Relaxed crystal structures

Nb2Mo (I4/mmm), relaxed in r2SCAN:
{"group": "I4/mmm", "cell": {"a": 3.229, "c": 9.849}, "sites": [["Mo", "2a", 0, 0, 0], ["Nb", "4e", 0, 0, 0.3396]]}
